Relaxed structures from a DFT study of these cases:
- a 2-atom Cu cluster on monolayer 1T-HfS2
- a single Cu adatom on monolayer 1T-HfS2
- a 3-atom Cu cluster on monolayer 1T-HfS2
- a 4-atom Cu cluster on monolayer 1T-HfS2
- a 5-atom Cu cluster on monolayer 1T-HfS2
- a 6-atom Cu cluster on monolayer 1T-HfS2

They can include metastable forms and reference structures, such as a clean host or a free molecule. Learned potentials proposed many of the starting structures, and made any amorphous part.

A slab (Cu5Hf16S32), relaxed in PBEsol:
53
Lattice="14.3895 0 0 7.1948 12.4617 0 0 0 21.1873" pbc="T T F"
S 3.51 2.023 1.84
S 7.194 2.001 1.816
S 5.33 5.228 1.82
S 10.834 2.028 1.938
S 14.386 2.045 1.943
S 9.054 5.216 1.878
S 7.176 8.376 1.93
S 8.968 11.434 1.946
S 12.597 11.408 1.945
S 12.602 5.206 1.985
S 16.177 5.205 1.954
S 10.808 8.304 1.97
S 14.419 8.329 2.009
S 19.772 11.423 2.045
S 18.009 8.333 2.056
S 16.22 11.438 2.055
Hf 5.323 3.07 3.186
Hf 8.949 3.071 3.178
Hf 7.159 6.232 3.162
Hf 1.813 3.095 3.366
Hf 12.646 3.072 3.36
Hf 17.968 6.209 3.416
Hf 10.799 6.258 3.41
Hf 14.43 6.255 3.406
Hf 9.007 9.405 3.378
Hf 12.591 9.381 3.412
Hf 10.786 12.458 3.397
Hf 14.354 12.45 3.422
Hf 10.818 0.006 3.511
Hf 5.414 9.373 3.499
Hf 16.201 9.365 3.505
Hf 7.203 12.458 3.468
S 7.084 4.106 4.654
S 5.377 1.105 4.796
S 3.645 4.106 4.786
S 1.824 1.054 4.865
S 8.945 1.139 4.925
S 12.614 1.081 4.92
S 10.75 4.027 4.931
S 14.481 4.103 4.941
S 5.463 7.186 4.913
S 16.203 7.242 4.908
S 8.94 7.302 4.869
S 7.236 10.379 4.915
S 10.784 10.399 4.866
S 14.371 10.412 4.906
S 12.587 7.352 4.973
S 18.004 10.394 4.963
Cu 12.611 5.184 5.309
Cu 7.193 6.035 5.929
Cu 8.749 3.22 5.963
Cu 9.588 5.545 6.053
Cu 8.182 4.761 7.751

A slab (Cu5Hf16S32), relaxed in rev-vdW-DF2:
53
Lattice="14.5171 0 0 7.2586 12.5722 0 0 0 21.3752" pbc="T T F"
S 7.256 2.026 1.842
S 5.385 5.27 1.849
S 3.546 2.046 1.867
S 9.13 5.26 1.904
S 10.932 2.052 1.97
S 14.513 2.066 1.973
S 12.716 5.246 2.011
S 16.317 5.25 1.98
S 7.243 8.448 1.962
S 10.9 8.38 1.995
S 14.544 8.399 2.034
S 9.047 11.531 1.975
S 12.708 11.508 1.968
S 18.17 8.41 2.078
S 16.367 11.537 2.077
S 19.947 11.524 2.072
Hf 5.367 3.096 3.224
Hf 9.026 3.095 3.21
Hf 7.222 6.288 3.198
Hf 1.831 3.121 3.398
Hf 12.761 3.099 3.399
Hf 10.899 6.312 3.431
Hf 14.555 6.309 3.438
Hf 18.124 6.265 3.439
Hf 9.087 9.492 3.415
Hf 12.703 9.466 3.438
Hf 10.881 12.568 3.426
Hf 14.482 12.558 3.444
Hf 10.915 0.005 3.542
Hf 16.343 9.446 3.531
Hf 5.46 9.458 3.53
Hf 7.267 12.569 3.502
S 7.153 4.144 4.682
S 5.428 1.106 4.832
S 3.675 4.15 4.823
S 1.841 1.06 4.901
S 5.504 7.252 4.943
S 16.348 7.306 4.941
S 9.03 7.353 4.898
S 10.882 10.493 4.902
S 14.5 10.507 4.936
S 9.024 1.143 4.953
S 12.725 1.088 4.961
S 10.836 4.087 4.96
S 14.612 4.14 4.979
S 12.696 7.417 5.005
S 7.297 10.471 4.954
S 18.162 10.485 4.998
Cu 12.727 5.229 5.391
Cu 7.238 6.083 6.024
Cu 8.813 3.24 6.056
Cu 9.651 5.591 6.171
Cu 8.228 4.789 7.876

A slab (Cu6Hf16S32), relaxed in r2SCAN+rVV10:
54
Lattice="14.534 0 0 7.267 12.5868 0 0 0 21.4" pbc="T T F"
S 10.909 2.119 1.927
S 18.177 8.365 1.917
S 3.634 2.086 2.036
S 7.263 2.079 1.999
S 14.549 2.075 2.02
S 5.473 5.228 1.984
S 16.346 5.229 2
S 9.117 5.28 1.976
S 12.714 5.282 1.988
S 7.348 8.408 1.956
S 14.465 8.399 1.977
S 16.316 11.564 1.969
S 20.046 11.56 1.986
S 10.913 8.426 2.06
S 9.094 11.548 2.063
S 12.716 11.541 2.067
Hf 10.898 0.004 3.279
Hf 5.491 9.366 3.29
Hf 16.315 9.373 3.289
Hf 9.068 3.21 3.362
Hf 12.715 3.206 3.368
Hf 3.638 6.259 3.408
Hf 7.27 6.289 3.433
Hf 3.631 0.012 3.506
Hf 7.244 0 3.464
Hf 5.453 3.15 3.452
Hf 16.344 3.146 3.461
Hf 10.895 6.301 3.49
Hf 14.536 6.286 3.452
Hf 9.113 9.441 3.5
Hf 12.684 9.446 3.513
Hf 7.288 12.584 3.488
S 5.441 7.357 4.83
S 16.356 7.365 4.837
S 18.17 10.41 4.764
S 1.79 1.051 4.943
S 5.47 1.052 4.933
S 9.132 1.097 4.884
S 12.644 1.1 4.901
S 3.626 4.205 4.892
S 7.281 4.201 4.879
S 10.886 4.171 4.866
S 14.496 4.197 4.89
S 9.06 7.326 4.914
S 12.72 7.324 4.914
S 7.21 10.433 4.942
S 14.585 10.451 4.941
S 10.891 10.492 4.971
Cu 15.937 11.792 6.117
Cu 20.35 11.758 6.104
Cu 10.886 0.532 6.379
Cu 18.139 10.785 6.878
Cu 16.895 12.185 8.245
Cu 19.413 12.167 8.236

A slab (Cu6Hf16S32), relaxed in r2SCAN+rVV10:
54
Lattice="14.534 0 0 7.267 12.5868 0 0 0 21.4" pbc="T T F"
S 12.726 5.234 1.939
S 14.533 8.429 1.939
S 3.629 2.091 2.03
S 7.228 2.086 1.983
S 10.911 2.091 1.965
S 14.553 2.082 2.042
S 5.45 5.23 2.02
S 9.053 5.244 1.964
S 16.386 5.222 1.973
S 10.887 8.427 1.972
S 18.187 8.387 2.004
S 16.334 11.537 1.965
S 20.017 11.526 2.006
S 9.084 11.55 2.042
S 12.694 11.567 1.992
S 7.295 8.384 2.055
Hf 10.892 6.304 3.275
Hf 14.567 6.342 3.302
Hf 1.843 3.148 3.445
Hf 9.048 3.107 3.374
Hf 12.708 3.156 3.384
Hf 16.356 9.444 3.419
Hf 12.716 9.48 3.415
Hf 14.528 12.582 3.45
Hf 18.14 12.561 3.37
Hf 5.444 3.137 3.479
Hf 7.235 6.269 3.452
Hf 18.17 6.3 3.45
Hf 5.455 9.438 3.463
Hf 9.091 9.475 3.477
Hf 10.91 12.579 3.472
Hf 21.792 12.575 3.486
S 12.741 7.34 4.831
S 5.465 1.043 4.911
S 9.095 1.046 4.858
S 12.644 1.028 4.927
S 3.626 4.201 4.91
S 7.294 4.177 4.888
S 10.868 4.151 4.861
S 14.545 4.304 4.916
S 5.45 7.333 4.907
S 9.102 7.327 4.928
S 16.322 7.341 4.851
S 7.266 10.49 4.932
S 10.924 10.478 4.914
S 14.538 10.48 4.873
S 18.158 10.5 4.868
S 1.857 1.032 5
Cu 14.579 2.11 5.65
Cu 10.661 6.225 6.059
Cu 12.911 6.222 6.795
Cu 12.59 2.027 7.018
Cu 11.602 4.238 7.038
Cu 13.874 4.004 7.059

A slab (Cu6Hf16S32), relaxed in r2SCAN+rVV10:
54
Lattice="14.534 0 0 7.267 12.5868 0 0 0 21.4" pbc="T T F"
S 3.637 2.094 2.017
S 7.244 2.107 1.982
S 10.907 2.129 1.965
S 14.563 2.096 1.982
S 5.455 5.245 2.018
S 16.35 5.247 2.013
S 9.09 5.257 1.995
S 12.71 5.254 1.997
S 7.271 8.392 2.01
S 10.882 8.401 2.013
S 14.525 8.396 2.002
S 18.183 8.37 1.987
S 9.087 11.532 2.007
S 12.711 11.527 1.996
S 16.327 11.517 1.972
S 20.016 11.519 1.972
Hf 7.271 0.01 3.397
Hf 10.9 0.004 3.354
Hf 14.524 0.001 3.421
Hf 1.818 3.143 3.446
Hf 9.072 3.136 3.387
Hf 12.738 3.134 3.38
Hf 3.638 6.294 3.448
Hf 10.894 6.313 3.441
Hf 14.534 6.293 3.447
Hf 12.693 9.434 3.438
Hf 16.374 9.427 3.389
Hf 19.979 9.451 3.428
Hf 10.897 12.583 3.449
Hf 5.447 3.148 3.457
Hf 7.267 6.298 3.45
Hf 9.066 9.449 3.456
S 1.802 1.041 4.89
S 5.469 1.038 4.879
S 9.103 1.041 4.868
S 12.711 1.095 4.906
S 3.634 4.195 4.889
S 7.287 4.183 4.876
S 10.9 4.198 4.883
S 14.521 4.186 4.871
S 9.082 7.339 4.891
S 12.714 7.344 4.887
S 5.451 7.358 4.893
S 16.353 7.356 4.875
S 10.902 10.492 4.89
S 14.524 10.481 4.889
S 18.126 10.478 4.912
S 7.305 10.47 4.965
Cu 20.021 11.521 5.632
Cu 15.67 11.419 6.511
Cu 10.745 2.806 6.578
Cu 11.944 0.811 7.033
Cu 17.986 11.314 7.031
Cu 9.599 0.794 7.084

A slab (Cu6Hf16S32), relaxed in r2SCAN+rVV10:
54
Lattice="14.534 0 0 7.267 12.5868 0 0 0 21.4" pbc="T T F"
S 12.651 5.269 1.839
S 14.558 2.044 1.917
S 16.418 5.238 1.89
S 14.536 8.519 1.893
S 3.693 2.089 2.009
S 10.806 2.051 1.97
S 10.912 8.395 2.035
S 18.176 8.406 2.015
S 9.095 11.509 2.005
S 19.972 11.524 2.021
S 12.753 11.554 2.025
S 16.34 11.579 2.034
S 7.249 2.101 2.093
S 5.457 5.204 2.084
S 9.05 5.224 2.056
S 7.267 8.368 2.057
Hf 14.533 6.379 3.103
Hf 12.66 3.133 3.191
Hf 1.843 3.132 3.318
Hf 10.877 6.288 3.429
Hf 18.179 6.321 3.418
Hf 16.353 9.481 3.439
Hf 7.273 12.568 3.427
Hf 10.931 12.553 3.425
Hf 7.266 0.004 3.544
Hf 5.463 3.113 3.549
Hf 9.064 3.143 3.524
Hf 7.254 6.289 3.521
Hf 5.457 9.438 3.476
Hf 9.093 9.432 3.475
Hf 12.723 9.469 3.469
Hf 18.153 12.557 3.469
S 14.454 4.262 4.619
S 11 4.175 4.849
S 12.809 7.286 4.844
S 16.289 7.325 4.817
S 1.845 1.042 4.872
S 12.737 1.129 4.876
S 5.415 7.34 4.928
S 9.121 7.329 4.924
S 7.276 10.512 4.91
S 10.914 10.486 4.914
S 14.543 10.455 4.933
S 18.162 10.488 4.918
S 5.42 1.02 4.965
S 9.113 1.044 4.955
S 3.535 4.215 4.961
S 7.269 4.19 4.982
Cu 14.61 1.874 5.977
Cu 14.62 6.348 6.03
Cu 16.26 3.981 6.262
Cu 13.889 4.11 6.767
Cu 15.268 2.796 8.088
Cu 15.382 5.349 8.055

A slab (Cu6Hf16S32), relaxed in r2SCAN+rVV10:
54
Lattice="14.534 0 0 7.267 12.5868 0 0 0 21.4" pbc="T T F"
S 16.436 5.247 1.832
S 12.612 5.291 1.827
S 14.568 2.037 1.879
S 10.788 2.079 1.929
S 14.498 8.53 1.892
S 3.697 2.051 2.04
S 18.181 8.417 1.971
S 19.986 11.517 1.984
S 16.297 11.577 1.996
S 7.243 2.092 2.1
S 5.487 5.198 2.074
S 9.079 5.225 2.102
S 7.302 8.366 2.075
S 10.909 8.396 2.091
S 9.128 11.515 2.064
S 12.711 11.554 2.09
Hf 12.681 3.132 3.127
Hf 14.536 6.356 3.069
Hf 1.835 3.157 3.285
Hf 3.653 6.329 3.367
Hf 5.455 9.439 3.448
Hf 16.346 9.473 3.402
Hf 7.268 12.56 3.411
Hf 18.135 12.558 3.395
Hf 9.052 3.124 3.526
Hf 7.269 6.285 3.54
Hf 10.895 6.302 3.488
Hf 9.094 9.434 3.535
Hf 12.725 9.464 3.521
Hf 10.928 12.563 3.535
Hf 5.458 3.117 3.55
Hf 14.529 12.584 3.556
S 14.479 4.272 4.552
S 12.716 1.093 4.8
S 16.296 7.319 4.763
S 9.136 1.026 4.942
S 1.772 1.103 4.926
S 11.01 4.143 4.904
S 3.54 4.235 4.922
S 5.4 7.346 4.905
S 12.838 7.263 4.883
S 14.571 10.449 4.944
S 7.245 10.524 4.916
S 18.156 10.496 4.867
S 5.444 1.041 5.008
S 7.272 4.183 4.992
S 9.117 7.321 4.972
S 10.915 10.476 4.988
Cu 12.671 3.041 6.046
Cu 14.621 6.172 5.97
Cu 16.204 4.149 6.172
Cu 14.776 1.969 6.319
Cu 14.272 3.97 7.535
Cu 15.806 5.711 7.937

A slab (Cu6Hf16S32), relaxed in PBEsol:
54
Lattice="14.3895 0 0 7.1948 12.4617 0 0 0 21.1873" pbc="T T F"
S 7.159 2.069 1.934
S 10.818 2.079 1.943
S 8.964 5.188 1.918
S 12.604 5.168 1.923
S 16.217 5.165 1.941
S 10.78 8.343 1.918
S 14.386 8.338 1.895
S 16.177 11.424 1.913
S 12.568 11.453 1.935
S 3.587 2.075 1.984
S 14.401 2.066 2.015
S 5.392 5.175 1.969
S 7.223 8.3 1.998
S 18.005 8.302 1.951
S 8.99 11.441 1.99
S 19.822 11.417 1.96
Hf 10.781 6.247 3.236
Hf 8.96 3.074 3.345
Hf 14.421 6.282 3.283
Hf 17.962 12.439 3.338
Hf 1.827 3.112 3.426
Hf 5.392 3.105 3.436
Hf 12.59 3.126 3.399
Hf 7.162 6.206 3.405
Hf 17.989 6.238 3.411
Hf 5.399 9.346 3.414
Hf 8.998 9.386 3.425
Hf 12.591 9.393 3.374
Hf 16.195 9.354 3.376
Hf 10.801 12.455 3.429
Hf 14.386 12.458 3.404
Hf 7.188 12.451 3.458
S 8.996 1.03 4.831
S 12.603 7.281 4.812
S 16.163 7.275 4.824
S 14.393 10.376 4.839
S 17.974 10.389 4.837
S 5.414 1.03 4.874
S 12.505 0.986 4.929
S 7.217 4.136 4.855
S 10.744 4.11 4.863
S 3.597 4.16 4.884
S 14.417 4.283 4.931
S 5.395 7.261 4.869
S 9.001 7.263 4.891
S 7.193 10.376 4.898
S 10.811 10.371 4.876
S 1.862 1 4.982
Cu 14.433 2.085 5.53
Cu 10.58 6.181 5.977
Cu 12.836 6.15 6.722
Cu 12.455 1.984 6.953
Cu 13.765 3.944 7.038
Cu 11.484 4.189 7.005

A slab (Cu6Hf16S32), relaxed in rev-vdW-DF2:
54
Lattice="14.5171 0 0 7.2586 12.5722 0 0 0 21.3752" pbc="T T F"
S 12.705 5.223 1.935
S 14.518 8.42 1.913
S 16.321 11.525 1.941
S 3.623 2.09 2.012
S 7.222 2.087 1.962
S 10.902 2.092 1.956
S 14.536 2.082 2.037
S 5.445 5.222 2
S 9.048 5.241 1.956
S 16.367 5.208 1.959
S 7.285 8.375 2.032
S 10.873 8.409 1.956
S 18.169 8.377 1.983
S 9.07 11.541 2.023
S 12.68 11.55 1.965
S 19.998 11.517 1.993
Hf 10.879 6.3 3.292
Hf 14.55 6.341 3.29
Hf 9.036 3.104 3.373
Hf 12.697 3.153 3.399
Hf 3.632 6.293 3.443
Hf 7.224 6.262 3.443
Hf 16.338 9.435 3.408
Hf 12.702 9.468 3.408
Hf 18.117 12.547 3.366
Hf 14.513 12.568 3.437
Hf 1.844 3.14 3.452
Hf 5.439 3.133 3.473
Hf 5.448 9.428 3.456
Hf 9.078 9.469 3.464
Hf 10.905 12.56 3.459
Hf 21.768 12.563 3.493
S 12.735 7.334 4.842
S 5.463 1.039 4.913
S 9.075 1.042 4.865
S 12.615 1.02 4.944
S 10.853 4.138 4.884
S 3.624 4.197 4.921
S 7.282 4.172 4.896
S 14.526 4.314 4.928
S 5.438 7.324 4.911
S 9.072 7.332 4.934
S 16.302 7.336 4.854
S 7.256 10.476 4.941
S 10.912 10.462 4.916
S 14.521 10.468 4.876
S 18.131 10.485 4.875
S 1.878 1.014 5.011
Cu 14.575 2.105 5.665
Cu 10.621 6.228 6.1
Cu 12.889 6.246 6.862
Cu 12.584 2.001 7.078
Cu 13.88 4.012 7.108
Cu 11.571 4.227 7.1

A slab (Cu6Hf16S32), relaxed in PBEsol:
54
Lattice="14.3895 0 0 7.1948 12.4617 0 0 0 21.1873" pbc="T T F"
S 12.53 5.212 1.794
S 14.396 8.441 1.832
S 10.69 2.032 1.926
S 14.426 2.018 1.907
S 16.265 5.169 1.869
S 3.653 2.08 1.985
S 5.405 5.145 2.048
S 8.958 5.164 2.009
S 7.195 8.279 2.004
S 10.804 8.312 1.974
S 17.998 8.319 1.963
S 8.995 11.404 1.964
S 12.624 11.448 1.964
S 19.787 11.415 1.981
S 16.18 11.467 1.974
S 7.17 2.092 2.051
Hf 14.392 6.324 3.061
Hf 12.527 3.097 3.157
Hf 1.825 3.098 3.332
Hf 10.766 6.227 3.38
Hf 18.002 6.261 3.388
Hf 5.403 9.345 3.431
Hf 9.001 9.34 3.425
Hf 12.595 9.38 3.412
Hf 16.192 9.389 3.392
Hf 7.2 12.444 3.429
Hf 10.818 12.428 3.385
Hf 17.974 12.429 3.427
Hf 7.194 0.005 3.492
Hf 5.405 3.083 3.536
Hf 8.97 3.11 3.498
Hf 7.184 6.226 3.486
S 14.29 4.235 4.597
S 10.892 4.14 4.823
S 12.675 7.223 4.803
S 16.127 7.26 4.79
S 1.852 1.008 4.882
S 5.371 0.995 4.936
S 9.018 1.024 4.923
S 12.579 1.112 4.863
S 5.364 7.272 4.901
S 9.035 7.258 4.887
S 7.204 10.389 4.888
S 10.807 10.374 4.874
S 14.395 10.351 4.888
S 17.978 10.378 4.883
S 3.511 4.187 4.962
S 7.2 4.152 4.965
Cu 14.449 1.846 5.874
Cu 14.457 6.276 5.946
Cu 16.07 3.925 6.189
Cu 13.684 4.053 6.71
Cu 15.077 2.745 8.022
Cu 15.198 5.284 7.995

A slab (Cu6Hf16S32), relaxed in rev-vdW-DF2:
54
Lattice="14.5171 0 0 7.2586 12.5722 0 0 0 21.3752" pbc="T T F"
S 12.643 5.267 1.825
S 14.548 2.045 1.918
S 16.4 5.225 1.891
S 14.522 8.502 1.874
S 10.791 2.05 1.95
S 3.682 2.095 2.001
S 9.043 5.216 2.037
S 7.261 8.357 2.035
S 10.899 8.385 2.009
S 18.159 8.395 1.992
S 9.081 11.5 1.986
S 12.737 11.543 1.998
S 19.956 11.514 2.005
S 16.323 11.566 2.01
S 7.238 2.102 2.073
S 5.453 5.198 2.067
Hf 14.518 6.371 3.113
Hf 12.639 3.129 3.185
Hf 1.84 3.128 3.344
Hf 10.862 6.281 3.422
Hf 18.161 6.316 3.415
Hf 16.336 9.47 3.429
Hf 10.918 12.536 3.414
Hf 7.264 12.555 3.437
Hf 7.258 0.003 3.532
Hf 5.458 3.109 3.547
Hf 9.051 3.139 3.521
Hf 7.247 6.282 3.515
Hf 5.452 9.428 3.466
Hf 9.082 9.422 3.463
Hf 12.707 9.46 3.454
Hf 18.131 12.541 3.461
S 14.423 4.254 4.645
S 16.277 7.324 4.826
S 1.856 1.027 4.892
S 12.706 1.128 4.884
S 10.981 4.171 4.857
S 5.411 7.334 4.936
S 9.11 7.322 4.928
S 12.785 7.288 4.85
S 14.524 10.442 4.932
S 7.267 10.493 4.919
S 10.902 10.47 4.915
S 18.138 10.473 4.921
S 5.415 1.013 4.968
S 9.098 1.038 4.959
S 3.544 4.216 4.977
S 7.26 4.185 4.991
Cu 14.587 1.831 6.025
Cu 14.599 6.356 6.066
Cu 16.257 3.956 6.308
Cu 13.861 4.094 6.819
Cu 15.375 5.357 8.117
Cu 15.252 2.76 8.159
